Relaxed point defects in CuLi7Ga8S16 (P-4)

Each is one defect in a periodic cell, named by the atoms that it adds and removes. Nearby atoms may have rearranged, and its site needn't be the most stable one. Unless it was free, the lattice is the bulk crystal's, which may come from another functional.

S in place of one Li atom (Cu2Ga16Li13S33, charge +1), loosely relaxed in r2SCAN+rVV10:
64
Lattice="-7.7697 -7.7697 0 7.7697 -7.7697 0 0 -7.7697 10.3175" pbc="T T T"
Ga 0.058 -11.6 0.013
Ga -3.832 -7.67 0.019
Cu -0.032 -7.72 0.024
Li 3.845 -11.59 0.072
S -1.88 -11.681 1.237
S -6.013 -8.009 1.245
S 1.953 -7.786 1.208
S 5.74 -7.732 1.161
S 1.857 -11.529 1.34
S -1.973 -7.646 1.313
S -1.852 -3.928 1.266
S 1.88 -3.895 1.253
Ga -2.03 -13.598 2.357
Li 5.78 -9.699 2.546
Ga 1.914 -9.642 2.535
Li -1.963 -9.687 2.571
Li 2.02 -5.867 2.586
Ga -1.806 -5.747 2.605
Ga -5.907 -9.912 2.654
S 1.807 -14.379 2.874
S -0.081 -13.914 3.734
S -3.998 -9.783 3.849
S 3.795 -9.707 3.848
S 0.051 -9.591 3.838
S -0.018 -17.532 3.902
S -3.709 -13.538 3.862
S 0.053 -5.87 3.889
S 4.206 -13.449 4.001
Li 0.058 -11.651 5.001
Li 3.861 -15.514 5.123
Li -3.898 -15.526 5.168
Ga -3.851 -11.649 5.16
Ga 3.902 -11.547 5.177
Ga 0.011 -7.754 5.161
Ga -0.037 -15.723 5.261
Li 7.728 -11.713 5.276
S 1.863 -15.493 6.437
S 1.978 -11.726 6.399
S -1.942 -11.585 6.389
S -1.873 -7.832 6.427
S -1.913 -15.568 6.494
S -5.725 -11.743 6.451
S 1.881 -7.704 6.465
S 5.717 -11.496 6.558
Li 1.924 -17.497 7.742
Ga 1.896 -13.596 7.704
Li 5.818 -13.593 7.722
Ga -1.913 -9.703 7.698
Li 1.94 -9.721 7.715
Ga -1.959 -17.408 7.84
Ga -5.842 -13.613 7.751
Li -1.978 -13.543 7.766
S 3.964 -17.442 8.971
S 3.783 -13.658 8.964
S 0.04 -13.564 9.032
S -0.05 -9.736 9.029
S 0.061 -21.299 9.059
S -0.067 -17.443 9.093
S -3.866 -17.336 9.109
S -3.993 -13.595 9.087
Ga 3.817 -15.551 10.206
Cu 7.675 -15.528 10.225
Ga -0.004 -11.658 10.288
Li 3.876 -11.655 10.264

S in place of one Li atom (Cu2Ga16Li13S33, charge -1), loosely relaxed in r2SCAN+rVV10:
64
Lattice="-7.7697 -7.7697 0 7.7697 -7.7697 0 0 -7.7697 10.3175" pbc="T T T"
Li 3.878 -11.62 0.044
Cu -0.002 -7.712 0.01
Cu -0.07 -15.499 0.104
Ga -0.07 -11.603 0.058
Ga 3.897 -7.661 0.123
S -2.013 -11.563 1.216
S -5.746 -7.923 1.174
S 1.913 -3.825 1.168
S 1.822 -11.511 1.312
S 1.927 -7.801 1.293
S -1.945 -7.69 1.271
S -1.847 -3.923 1.29
S 5.776 -7.486 1.428
Li 2.267 -13.593 2.344
Ga -5.796 -9.783 2.53
Li 1.834 -5.771 2.499
Li 5.889 -9.628 2.596
Ga -1.879 -5.8 2.569
Ga -2.157 -13.292 2.712
Li -1.878 -9.664 2.664
Ga 1.886 -9.652 2.657
S 0.467 -14.375 3.53
S 0.147 -17.705 3.878
S 4.036 -13.505 3.858
S -4.083 -13.412 3.924
S -3.973 -9.752 3.876
S 3.826 -9.755 3.871
S -0.043 -5.878 3.878
S 0.092 -9.627 4.002
S -0.646 -12.83 4.315
Li -3.862 -15.477 5.147
Ga 0.231 -15.849 5.191
Li 3.892 -15.502 5.159
Ga 3.85 -11.638 5.175
Ga 0.014 -7.737 5.181
Ga -3.998 -11.567 5.275
Li 0 -4.02 5.288
S -1.734 -15.611 6.334
S 1.946 -11.813 6.372
S 5.738 -11.577 6.477
S -2.114 -11.444 6.517
S -1.872 -7.736 6.475
S 1.886 -7.643 6.489
S 1.993 -15.613 6.594
S -5.831 -11.653 6.629
Li -1.898 -13.556 7.607
Li 1.859 -9.753 7.646
Ga -1.897 -17.43 7.687
Ga 1.944 -13.623 7.719
Ga -5.835 -13.587 7.83
Li 5.837 -13.558 7.812
Ga -1.971 -9.595 7.781
Li 1.993 -17.483 8.006
S -3.82 -17.341 8.879
S -3.909 -13.633 9.047
S 0.051 -13.553 9.025
S 3.805 -13.639 9.041
S 0.062 -21.313 9.149
S -0.104 -17.459 9.098
S -0.084 -9.655 9.091
S 4.027 -17.326 9.203
Li 3.864 -11.565 10.147
Ga -3.823 -15.555 10.266
Ga -0.008 -11.622 10.268

S in place of one Li atom (Cu2Ga16Li13S33, charge -3), relaxed in r2SCAN+rVV10:
64
Lattice="-7.7697 -7.7697 0 7.7697 -7.7697 0 0 -7.7697 10.3175" pbc="T T T"
Cu 0.012 -15.559 0.079
Ga -0.07 -11.777 0.143
Ga -3.939 -7.863 0.137
Cu -0.061 -7.797 0.059
Ga -0.047 -3.988 0.072
Li 3.772 -3.875 0.076
S 3.607 -10.142 0.318
Li 3.6 -12.381 0.781
S 5.732 -7.622 1.174
S -2.031 -11.729 1.34
S 1.869 -7.669 1.27
S 1.822 -3.758 1.346
S -5.847 -7.818 1.372
S -1.978 -7.835 1.363
S -1.82 -4.232 1.424
S 1.444 -12.036 1.732
Ga 2.191 -9.862 2.148
Li 5.523 -9.789 2.21
Ga -1.978 -13.629 2.586
Li 1.986 -5.755 2.555
Ga -5.953 -9.666 2.676
Li -1.901 -9.78 2.755
Ga -1.823 -6.019 2.786
S 0.297 -9.629 3.707
S -0.116 -17.469 3.865
S -0.151 -13.786 3.871
S -3.851 -13.564 3.924
S 3.823 -9.859 3.879
S 0.115 -5.859 3.941
S 4.011 -13.671 3.97
S -4.044 -9.789 3.978
Li 0.06 -11.67 4.937
Ga 0.36 -7.84 5.016
Ga 3.89 -11.732 5.142
Li 3.928 -7.861 5.12
Ga -0.202 -15.584 5.169
Ga -3.897 -11.688 5.225
Li -0.009 -19.416 5.268
Li 3.907 -15.652 5.548
S -1.476 -7.875 6.226
S 1.961 -11.76 6.412
S -1.931 -11.654 6.399
S 1.625 -15.529 6.477
S 5.725 -11.671 6.549
S 2.059 -7.774 6.535
S -1.992 -15.688 6.571
S -5.736 -11.781 6.586
Ga -1.782 -9.693 7.571
Li 5.684 -13.838 7.745
Ga 1.85 -13.633 7.722
Ga -1.967 -17.57 7.845
Ga -5.846 -13.691 7.844
Li -2.028 -13.624 7.797
Li 1.89 -9.796 7.811
Li 1.989 -17.594 8.015
S 4.043 -16.514 7.964
S -0.011 -21.41 9.054
S -3.861 -17.47 9.11
S -0.018 -13.61 9.066
S 3.654 -13.536 9.075
S -0.109 -17.599 9.184
S -3.989 -13.738 9.17
S -0.137 -9.799 9.157
Ga 3.762 -15.666 10.198

S in place of one Li atom (Cu2Ga16Li13S33, charge -2, atomic moments summing to 0.7 μB), relaxed in r2SCAN+rVV10:
64
Lattice="-7.7697 -7.7697 0 7.7697 -7.7697 0 0 -7.7697 10.3175" pbc="T T T"
Ga 3.736 -7.891 0.009
Ga -0.013 -3.955 0.026
Li 3.796 -3.935 0.031
Cu 0.004 -15.575 0.067
S 3.079 -10.178 0.071
Ga -3.951 -7.857 0.112
Cu -0.025 -7.777 0.085
Ga -0.065 -11.76 0.163
Li 3.628 -12.311 0.72
S 5.725 -7.761 1.209
S -2.026 -11.813 1.345
S -1.984 -7.773 1.329
S -1.851 -4.072 1.332
S 1.842 -3.783 1.323
S -5.849 -7.812 1.365
S 1.857 -7.6 1.384
S 1.467 -11.975 1.781
Ga 2.017 -9.764 2.296
Li 5.794 -9.771 2.516
Ga -1.968 -13.711 2.603
Ga -5.905 -9.683 2.632
Li -1.932 -9.78 2.661
Ga -1.877 -5.907 2.676
Li 1.972 -5.689 2.663
S -0.091 -13.856 3.829
S 3.803 -9.832 3.818
S 0.177 -9.6 3.788
S -0.005 -17.51 3.925
S -3.825 -13.589 3.945
S 3.967 -13.595 3.863
S -4.003 -9.819 3.931
S 0.012 -5.809 3.921
Li 0.099 -11.734 4.885
Ga 3.875 -11.711 5.112
Ga 0.189 -7.755 5.053
Ga -0.108 -15.61 5.201
Ga -3.856 -11.694 5.222
Li 3.897 -7.871 5.158
Li 0 -19.432 5.321
Li 3.871 -15.582 5.292
S -1.655 -7.831 6.299
S 1.973 -11.798 6.403
S -1.863 -11.671 6.353
S 1.746 -15.575 6.506
S 5.703 -11.637 6.526
S 1.952 -7.755 6.501
S -1.947 -15.679 6.55
S -5.71 -11.776 6.57
Ga -1.661 -9.743 7.543
Ga 1.89 -13.666 7.729
Li 1.949 -9.804 7.735
Ga -5.834 -13.676 7.832
Li 5.758 -13.726 7.784
Li -1.997 -13.62 7.783
Ga -1.986 -17.546 7.85
Li 1.93 -17.643 8.052
S 4.133 -16.885 8.266
S 0.028 -21.391 9.091
S -3.877 -17.476 9.105
S -3.976 -13.741 9.142
S 3.712 -13.655 9.065
S 0.016 -13.611 9.064
S -0.016 -9.778 9.104
S -0.155 -17.581 9.211

S in place of one Cu atom (CuGa16Li14S33, charge +1), loosely relaxed in r2SCAN+rVV10:
64
Lattice="-7.7697 -7.7697 0 7.7697 -7.7697 0 0 -7.7697 10.3175" pbc="T T T"
Li 3.872 -11.67 0.028
Ga -3.746 -7.861 0.037
Ga -0.054 -11.417 0.108
S -0.148 -14.773 0.273
S 5.735 -7.456 1.145
S 2.021 -7.842 1.241
S -1.948 -11.601 1.329
S 1.845 -11.586 1.297
S -1.832 -7.729 1.265
S -1.857 -4.027 1.256
S 1.882 -3.903 1.274
S -5.502 -7.927 1.436
Li 5.892 -9.719 2.402
Li 1.949 -13.627 2.566
Ga -5.798 -9.835 2.594
Ga 1.967 -9.708 2.577
Ga -1.893 -5.862 2.579
Li 1.929 -5.864 2.576
Ga -1.964 -13.418 2.68
Li -1.968 -9.643 2.689
S 0.044 -17.421 3.797
S 3.886 -9.764 3.785
S -0.066 -13.661 3.853
S -3.848 -13.579 3.902
S 3.992 -13.534 3.853
S 0.11 -9.644 3.873
S -0.039 -5.913 3.901
S -3.984 -9.885 3.964
Ga -0.021 -15.565 5.113
Ga 3.932 -11.641 5.108
Li -3.888 -7.797 5.117
Li 0.008 -3.873 5.117
Li -0.006 -11.654 5.161
Ga -0.002 -7.787 5.172
Li 3.855 -7.829 5.187
Ga -3.904 -11.735 5.251
S -1.882 -15.61 6.414
S 1.862 -15.493 6.377
S 2.039 -11.706 6.387
S 5.797 -11.57 6.427
S -1.876 -7.934 6.439
S -5.811 -11.801 6.527
S -2.008 -11.686 6.486
S 1.841 -7.779 6.517
Ga 1.888 -13.604 7.629
Li 5.685 -13.647 7.564
Ga -1.913 -17.462 7.711
Li 1.949 -17.483 7.697
Ga -5.792 -13.696 7.76
Li -1.986 -13.668 7.794
Ga -1.875 -9.801 7.752
Li 1.926 -9.79 7.812
S 3.767 -13.653 8.928
S -0.124 -21.092 9.026
S 3.959 -17.473 8.992
S -3.764 -17.44 9.006
S -0.037 -17.423 9.031
S 0.074 -13.643 9.003
S -4.007 -13.712 9.121
S -0.065 -9.873 9.072
Ga 3.752 -15.553 10.104
Cu 0.081 -15.512 10.304
Ga 0.013 -11.755 10.278
Li 3.854 -11.673 10.282

S in place of one Ga atom (Cu2Ga15Li14S33, charge +1), loosely relaxed in r2SCAN+rVV10:
64
Lattice="-7.7697 -7.7697 0 7.7697 -7.7697 0 0 -7.7697 10.3175" pbc="T T T"
Ga -0.004 -11.668 0.007
Li 3.86 -11.666 0.002
Ga 3.811 -7.868 0.027
Cu -0.058 -7.826 0.08
Ga 0.024 -3.836 0.082
S -1.912 -11.747 1.243
S -5.81 -7.839 1.248
S 5.776 -7.639 1.158
S 1.861 -11.589 1.295
S 1.934 -7.842 1.291
S -1.998 -7.707 1.276
S -1.883 -3.971 1.274
S 1.902 -3.818 1.326
Li 5.865 -9.661 2.471
Ga -1.939 -13.592 2.57
Li 1.944 -13.606 2.563
Ga -5.813 -9.689 2.589
Li -1.938 -9.74 2.552
Ga 1.925 -9.73 2.597
Ga -1.927 -5.835 2.589
Li 1.944 -5.833 2.611
S 0.057 -17.417 3.835
S 3.86 -9.741 3.796
S -0.059 -13.673 3.857
S -3.797 -13.524 3.871
S 3.963 -13.504 3.861
S -3.943 -9.764 3.882
S 0.056 -9.646 3.872
S -0.067 -5.901 3.877
Ga -0.016 -15.556 5.129
Li -7.757 -11.649 5.139
Ga 3.958 -11.597 5.11
Li -3.827 -7.741 5.144
Li -3.865 -15.536 5.156
Ga -3.866 -11.651 5.172
Li 0.015 -11.657 5.156
Ga 0.005 -7.774 5.163
S 1.899 -15.616 6.411
S -5.757 -11.736 6.437
S 2.086 -11.546 6.387
S 1.886 -7.698 6.429
S -1.849 -15.589 6.459
S -1.985 -11.59 6.475
S 5.793 -11.561 6.458
S -1.858 -7.838 6.473
Ga -1.921 -17.456 7.747
Ga -5.833 -13.609 7.727
Li 5.829 -13.583 7.714
Li 1.912 -17.56 7.775
Li -1.931 -13.604 7.773
S 1.839 -13.622 7.76
Ga -1.918 -9.71 7.751
Li 1.941 -9.63 7.779
S 3.607 -13.697 8.946
S 0.067 -21.342 9.049
S -3.804 -17.391 9.016
S 3.948 -17.436 9.011
S -3.963 -13.657 9.026
S -0.068 -17.507 9.083
S -0.06 -9.744 9.084
S 0.079 -13.648 9.224
Cu -7.749 -15.531 10.309
Ga -3.898 -15.527 10.304
Li 3.839 -11.602 10.283

S in place of one Ga atom (Cu2Ga15Li14S33, charge +2, atomic moments summing to 0.8 μB), loosely relaxed in r2SCAN+rVV10:
64
Lattice="-7.7697 -7.7697 0 7.7697 -7.7697 0 0 -7.7697 10.3175" pbc="T T T"
Ga -0.002 -11.677 0.004
Li 3.885 -11.656 0.023
Ga 3.802 -7.89 0.005
Cu -0.11 -7.829 0.09
Ga -0.081 -3.867 0.16
S -1.939 -11.725 1.197
S -5.812 -7.856 1.23
S 5.755 -7.635 1.151
S 1.866 -11.583 1.285
S 1.935 -7.848 1.285
S -2.038 -7.73 1.268
S 1.854 -3.814 1.348
S -1.946 -3.868 1.431
Ga -1.979 -13.557 2.528
Li 1.951 -13.612 2.508
Li -1.929 -9.768 2.577
Ga -5.794 -9.686 2.585
Ga 1.92 -9.743 2.594
Li 5.849 -9.577 2.622
Ga -1.914 -5.829 2.557
Li 1.951 -5.833 2.605
S -0.065 -13.612 3.789
S 3.967 -13.562 3.822
S 0.125 -17.345 3.927
S -3.797 -13.537 3.873
S -3.935 -9.779 3.891
S 3.798 -9.754 3.906
S 0.075 -9.677 3.901
S -0.066 -5.928 3.857
Ga 4.102 -11.678 5.034
Ga -0.075 -15.436 5.093
Li -7.711 -11.664 5.099
Li -3.695 -7.774 5.095
Li -3.86 -15.508 5.211
Ga -3.864 -11.668 5.178
Li -0.042 -11.676 5.163
Ga 0.021 -7.783 5.163
S 1.998 -15.328 6.369
S 2.168 -11.854 6.405
S -5.756 -11.731 6.443
S 5.854 -11.567 6.444
S -1.823 -15.538 6.493
S -1.992 -11.606 6.488
S -1.825 -7.85 6.487
S 1.882 -7.718 6.452
S 2.001 -13.599 7.563
Li 1.921 -17.495 7.729
Ga -1.906 -17.445 7.73
Ga -5.846 -13.609 7.732
Li 5.897 -13.594 7.689
Li -1.975 -13.566 7.841
Ga -1.911 -9.726 7.759
Li 1.9 -9.698 7.775
S 3.683 -13.7 8.839
S -3.808 -17.406 8.963
S 3.929 -17.444 8.985
S -3.996 -13.648 9.043
S 0.066 -21.352 9.062
S -0.058 -17.505 9.075
S -0.075 -9.792 9.105
S -0.193 -13.629 9.407
Ga -3.93 -15.542 10.257
Li 3.776 -11.602 10.27
Cu 0.002 -7.787 10.301

Li in place of one S atom (Cu2Ga16Li15S31, charge +1), loosely relaxed in r2SCAN+rVV10:
64
Lattice="-7.7697 -7.7697 0 7.7697 -7.7697 0 0 -7.7697 10.3175" pbc="T T T"
Ga 0.058 -11.687 0.006
Li 3.897 -3.996 0.015
Ga -0.045 -3.825 0.026
Ga 3.701 -8.091 0.319
S 1.945 -11.56 1.233
S -5.842 -7.837 1.232
S -1.828 -11.788 1.265
S 5.822 -7.789 1.256
S -2.088 -7.724 1.28
S -1.933 -3.943 1.259
S 1.853 -3.838 1.322
Li 1.142 -6.376 1.498
Ga 2.274 -9.474 2.211
Ga -1.89 -13.681 2.529
Li 1.933 -13.567 2.543
Li -1.845 -9.769 2.537
Ga -2.029 -5.805 2.538
Ga -5.793 -9.658 2.57
Li 5.92 -9.736 2.627
S 0.305 -9.51 3.57
Li 1.922 -4.653 3.623
S -0.056 -5.932 3.713
S -3.772 -13.565 3.832
S -3.888 -9.831 3.83
S 0.146 -17.478 3.916
S -0.052 -13.714 3.866
S 3.929 -13.559 3.872
S 3.903 -9.806 3.858
Li 0.148 -11.563 4.953
Li -3.868 -7.819 5.147
Ga 0.055 -7.824 5.051
Li 3.922 -7.807 5.135
Ga 0.037 -15.57 5.176
Ga -3.699 -11.695 5.172
Ga 3.848 -11.673 5.164
Li 7.615 -11.714 5.231
S -5.713 -11.826 6.306
S -1.844 -11.566 6.425
S -1.814 -7.862 6.378
S 1.886 -7.767 6.387
S -1.847 -15.663 6.45
S 1.902 -15.532 6.471
S 1.999 -11.815 6.503
S 5.68 -11.702 6.548
Li 1.972 -17.579 7.682
Ga -1.959 -17.534 7.736
Ga -5.826 -13.676 7.675
Li -1.863 -13.628 7.716
Li 1.952 -9.76 7.714
Ga -1.91 -9.683 7.742
Ga 1.982 -13.704 7.811
Li 5.736 -13.75 7.904
S -3.934 -13.749 8.935
S 0.103 -21.356 9.026
S -3.825 -17.493 9.042
S -0.047 -17.541 9.024
S 3.969 -17.493 9.002
S -0.035 -9.733 9.055
S 0.114 -13.613 9.191
S 3.7 -13.915 9.28
Cu -0.54 -15.588 10.002
Li -3.894 -11.754 10.197
Ga -3.958 -15.588 10.256
Cu 7.742 -15.532 10.287

Li in place of one S atom (Cu2Ga16Li15S31, charge +3), loosely relaxed in r2SCAN+rVV10:
64
Lattice="-7.7697 -7.7697 0 7.7697 -7.7697 0 0 -7.7697 10.3175" pbc="T T T"
Ga 0.038 -11.681 0.027
Ga -3.741 -7.825 0.02
Ga 0.021 -3.881 0.043
Li -3.822 -11.683 0.116
Ga 3.941 -7.858 0.069
S -5.753 -7.921 1.16
S 5.899 -7.795 1.211
S -1.817 -7.739 1.225
S 1.923 -11.618 1.288
S 1.993 -7.867 1.274
S -1.867 -3.957 1.279
S 1.886 -3.858 1.282
S -1.779 -11.77 1.403
Li 1.963 -13.674 2.472
Ga 1.949 -9.758 2.541
Ga -1.826 -5.867 2.492
Ga -1.844 -13.747 2.55
Ga -5.819 -9.745 2.554
Li -1.889 -9.657 2.574
Li 5.906 -9.714 2.56
Li 2.011 -5.857 2.584
S 4.02 -13.539 3.77
S -3.93 -9.787 3.835
S 0.103 -17.466 3.882
S 0.032 -13.763 3.858
S -3.722 -13.581 3.851
S 3.841 -9.709 3.863
S -0.015 -5.855 3.858
S 0.17 -9.645 3.987
Li -0.908 -11.686 4.274
Ga 4.425 -11.613 4.766
Ga -3.871 -11.678 5.108
Li -3.847 -7.763 5.121
Ga -0.001 -15.608 5.167
Li -3.887 -15.513 5.234
Li -7.714 -11.666 5.217
Ga -0.021 -7.667 5.162
S -1.855 -15.645 6.446
S 1.918 -15.511 6.428
S -5.697 -11.79 6.438
S -1.952 -11.542 6.409
S -1.893 -7.819 6.439
S 5.765 -11.645 6.507
Li 0.526 -10.254 6.471
S 1.84 -7.769 6.484
Li -2.017 -13.605 7.623
Li 1.94 -17.567 7.689
Ga -2.05 -9.677 7.734
Ga -1.889 -17.469 7.757
Li 5.783 -13.671 7.801
Ga -5.815 -13.619 7.761
Ga 1.82 -14.251 8.222
Li 1.967 -8.785 8.622
S 3.908 -17.451 9.034
S -3.928 -13.739 9.023
S -0.078 -13.549 9.033
S -0.094 -9.817 8.958
S 0.071 -21.352 9.052
S -3.725 -17.499 9.071
S -0.016 -17.547 9.05
S 3.763 -13.72 9.125
Cu 0.127 -15.532 10.213
Cu 0.035 -7.801 10.243
Li -3.863 -11.719 10.285

Li in place of one S atom (Cu2Ga16Li15S31, charge -1), relaxed in r2SCAN+rVV10:
64
Lattice="-7.7697 -7.7697 0 7.7697 -7.7697 0 0 -7.7697 10.3175" pbc="T T T"
Ga 0.017 -11.643 0.011
Ga 3.905 -7.782 0.009
Cu -0.03 -7.745 0.014
Li 3.827 -3.91 -0.001
Ga -3.863 -7.831 0.053
Li -1.785 -5.71 0.094
Ga -0.387 -3.536 0.124
Li 4.009 -11.612 0.183
S 1.79 -3.756 1.194
S -1.868 -11.761 1.275
S 1.887 -11.584 1.308
S -5.806 -7.822 1.267
S 1.977 -7.844 1.257
S 5.827 -7.761 1.274
S -1.989 -7.671 1.317
Li 5.884 -10.032 2.384
Ga -5.83 -9.748 2.529
Li 1.836 -5.744 2.516
Ga -1.929 -13.641 2.567
Li 1.936 -13.606 2.625
Li -1.89 -9.703 2.559
Ga 1.951 -9.698 2.593
Ga -2.207 -5.341 2.602
S 0.05 -17.457 3.824
S -3.834 -13.521 3.819
S 3.871 -9.869 3.817
S -3.946 -9.791 3.826
S -0.148 -5.85 3.832
S -0.087 -13.692 3.895
S 0.11 -9.616 3.907
S 3.796 -13.623 4.09
Ga -0.012 -15.603 5.137
Ga -3.859 -11.649 5.135
Li 3.902 -7.802 5.057
Ga 0.006 -7.666 5.123
Li 0.015 -11.651 5.167
Ga 3.811 -11.706 5.227
Li -3.924 -7.87 5.216
Li 0.015 -3.915 5.172
S -1.894 -15.643 6.412
S -1.995 -11.538 6.447
S -1.884 -7.789 6.399
S 1.929 -7.643 6.402
S 1.833 -15.561 6.472
S -5.716 -11.7 6.477
S 1.965 -11.729 6.542
S 5.749 -11.582 6.474
Li -1.844 -13.61 7.629
Ga -5.764 -13.583 7.745
Li 2.015 -9.651 7.68
Ga -1.851 -9.619 7.725
Ga -1.924 -17.48 7.756
Li 1.985 -17.501 7.839
Ga 1.911 -13.672 7.755
Li 5.858 -13.606 7.752
S 0.052 -9.535 8.898
S -3.802 -17.425 9.028
S 3.822 -13.705 9.014
S 0.132 -21.311 9.057
S -0.065 -17.488 9.088
S 4.051 -17.446 9.075
S -3.865 -13.656 9.087
S 0.093 -13.548 9.07
Cu -0.002 -23.274 10.313

Li in place of one S atom (Cu2Ga16Li15S31, charge -3), relaxed in r2SCAN+rVV10:
64
Lattice="-7.7697 -7.7697 0 7.7697 -7.7697 0 0 -7.7697 10.3175" pbc="T T T"
Li -3.824 -11.715 0.018
Ga 0.029 -11.676 0.036
Cu 0.041 -7.82 0.029
Ga 0.066 -3.918 0.111
Cu -7.638 -7.82 0.163
S 2.063 -7.864 1.139
S -1.966 -7.699 1.177
S 1.954 -11.581 1.258
S 5.887 -7.844 1.253
S -1.811 -11.761 1.388
S -5.694 -7.842 1.356
S -1.834 -3.94 1.363
S 1.967 -3.802 1.393
Ga -1.911 -13.776 2.545
Ga 2.065 -9.656 2.51
Li -1.968 -9.584 2.526
Li 2.068 -13.582 2.613
Ga -1.923 -5.878 2.575
Li 2.138 -5.882 2.575
Ga -5.642 -9.721 2.726
Li 5.965 -9.735 2.669
S -0.003 -13.655 3.848
S 0.141 -9.684 3.789
S 3.911 -9.632 3.756
S 0.026 -5.985 3.78
S -3.649 -13.472 3.904
S 4.058 -13.523 3.892
S 0.199 -17.361 3.958
S -3.829 -9.804 4.046
Li -1.93 -11.593 4.276
Li 7.458 -11.715 5.046
Li -3.829 -15.475 5.147
Ga 0.075 -7.819 5.128
Li 3.889 -15.491 5.236
Li 0.785 -11.681 5.166
Ga 3.377 -11.534 5.205
Ga 0.123 -15.474 5.263
Ga -3.978 -11.729 5.982
S 5.524 -11.542 6.411
S -1.813 -15.573 6.493
S -1.091 -11.552 6.53
S -1.747 -7.851 6.47
S 1.898 -7.793 6.489
S 1.902 -15.209 6.572
S -6.363 -11.783 6.6
Li 1.95 -10.142 7.622
Ga -1.933 -17.51 7.709
Li 1.916 -17.396 7.693
Li 5.852 -13.534 7.719
Ga -1.603 -9.758 7.735
Ga -6.001 -13.644 7.773
Li -1.803 -13.491 7.77
Ga 1.949 -12.951 7.774
S 4.131 -17.51 8.865
S -4.004 -13.671 8.945
S -3.824 -17.435 9.01
S -0.093 -17.528 9.099
S 3.931 -13.72 9.065
S 0.006 -21.441 9.218
S 0.14 -9.719 9.215
S 0.079 -13.588 9.251
Ga 4.013 -15.618 10.194
Ga -3.898 -15.54 10.259
Li -3.795 -11.675 10.272

Li in place of one S atom (Cu2Ga16Li15S31, charge +2, atomic moments summing to 0.5 μB), relaxed in r2SCAN+rVV10:
64
Lattice="-7.7697 -7.7697 0 7.7697 -7.7697 0 0 -7.7697 10.3175" pbc="T T T"
Ga 0.048 -11.684 0.03
Ga 3.918 -7.865 0.029
Ga -3.736 -7.801 0.036
Ga 0.026 -3.909 0.017
Li -3.82 -11.664 0.087
S -5.768 -7.921 1.146
S 5.864 -7.824 1.213
S 1.918 -11.611 1.304
S 1.989 -7.875 1.255
S -1.852 -7.684 1.278
S -1.86 -3.954 1.253
S 1.892 -3.859 1.271
S -1.789 -11.778 1.383
Ga -1.874 -13.752 2.533
Li 1.991 -13.68 2.487
Ga -5.812 -9.744 2.543
Li 5.875 -9.774 2.605
Li -1.859 -9.662 2.566
Ga 1.999 -9.737 2.572
Li 1.992 -5.871 2.56
Ga -1.898 -5.797 2.581
S 0.01 -13.775 3.824
S -3.748 -13.598 3.841
S 3.974 -13.54 3.823
S -3.917 -9.818 3.813
S 0.117 -17.465 3.869
S 3.846 -9.778 3.873
S -0.013 -5.865 3.857
S 0.186 -9.647 4.001
Li -0.851 -11.693 4.34
Ga -3.894 -11.698 5.107
Li -3.843 -7.78 5.069
Li -3.87 -15.568 5.183
Ga -0.002 -15.607 5.152
Ga 3.848 -11.676 5.171
Li 7.749 -11.667 5.191
Ga -0.022 -7.673 5.171
S -1.843 -15.646 6.449
S 1.931 -15.508 6.398
S -5.739 -11.769 6.424
S -1.984 -11.582 6.396
Li 1.016 -10.275 6.381
S -1.895 -7.814 6.433
S 5.735 -11.623 6.481
S 1.864 -7.743 6.478
Ga -1.898 -17.512 7.741
Li 1.932 -17.541 7.719
Li -1.968 -13.618 7.659
Ga -1.995 -9.698 7.685
Ga -5.805 -13.589 7.756
Li 5.833 -13.614 7.764
Ga 1.916 -14.035 8.032
Li 1.961 -8.69 8.669
S -0.049 -9.85 8.912
S 3.945 -17.454 8.993
S -3.92 -13.716 9.023
S 0.007 -13.603 9.043
S 0.091 -21.369 9.063
S -3.738 -17.461 9.07
S -0.038 -17.548 9.066
S 3.827 -13.701 9.098
Cu -0.006 -7.835 10.242
Cu 0.052 -15.574 10.298
Li -3.871 -11.694 10.294

Li in place of one S atom (Cu2Ga16Li15S31, charge -2, atomic moments summing to 0.7 μB), relaxed in r2SCAN+rVV10:
64
Lattice="-7.7697 -7.7697 0 7.7697 -7.7697 0 0 -7.7697 10.3175" pbc="T T T"
Li -3.824 -11.692 0.031
Cu 0.067 -7.767 0.036
Ga 0.028 -11.676 0.051
Ga 0.077 -3.902 0.108
Cu -7.663 -7.809 0.167
S 2.068 -7.857 1.19
S 5.844 -7.816 1.246
S -1.962 -7.642 1.167
S 1.956 -11.586 1.264
S -5.692 -7.835 1.323
S -1.842 -3.935 1.345
S -1.82 -11.754 1.39
S 1.966 -3.815 1.391
Ga 2.047 -9.683 2.534
Li -1.962 -9.565 2.496
Ga -1.928 -13.755 2.56
Li 2.044 -13.595 2.589
Li 2.13 -5.865 2.622
Ga -1.953 -5.843 2.592
Ga -5.65 -9.71 2.687
Li 5.887 -9.728 2.668
S 0.131 -9.698 3.811
S -0.008 -5.984 3.783
S 0.172 -17.355 3.897
S -0.003 -13.646 3.854
S -3.65 -13.472 3.943
S 4.006 -13.522 3.931
S 3.848 -9.74 3.867
S -3.834 -9.806 3.996
Li -1.901 -11.58 4.275
Li 7.533 -11.698 4.999
Ga 0.047 -7.816 5.131
Li -3.837 -15.494 5.155
Ga 0.091 -15.496 5.218
Li 3.91 -15.538 5.216
Li 0.812 -11.68 5.185
Ga 3.544 -11.633 5.366
Ga -3.961 -11.642 5.955
S 5.65 -11.565 6.443
S -1.812 -15.588 6.486
S 1.898 -15.317 6.53
S -1.068 -11.57 6.547
S -1.767 -7.866 6.475
S 1.88 -7.773 6.475
S -6.326 -11.773 6.579
Ga 1.94 -13.177 7.645
Li 1.941 -9.993 7.637
Ga -1.893 -17.497 7.734
Li 1.912 -17.451 7.736
Li 5.869 -13.574 7.74
Ga -1.62 -9.772 7.739
Ga -5.998 -13.631 7.766
Li -1.812 -13.501 7.752
S 4.118 -17.477 8.878
S -3.996 -13.659 8.923
S -3.807 -17.437 8.998
S 3.878 -13.668 9.018
S -0.076 -17.509 9.138
S 0.012 -21.429 9.216
S 0.133 -13.565 9.199
S 0.127 -9.709 9.221
Ga 3.973 -15.583 10.187
Ga -3.893 -15.524 10.237
Li -3.807 -11.662 10.257
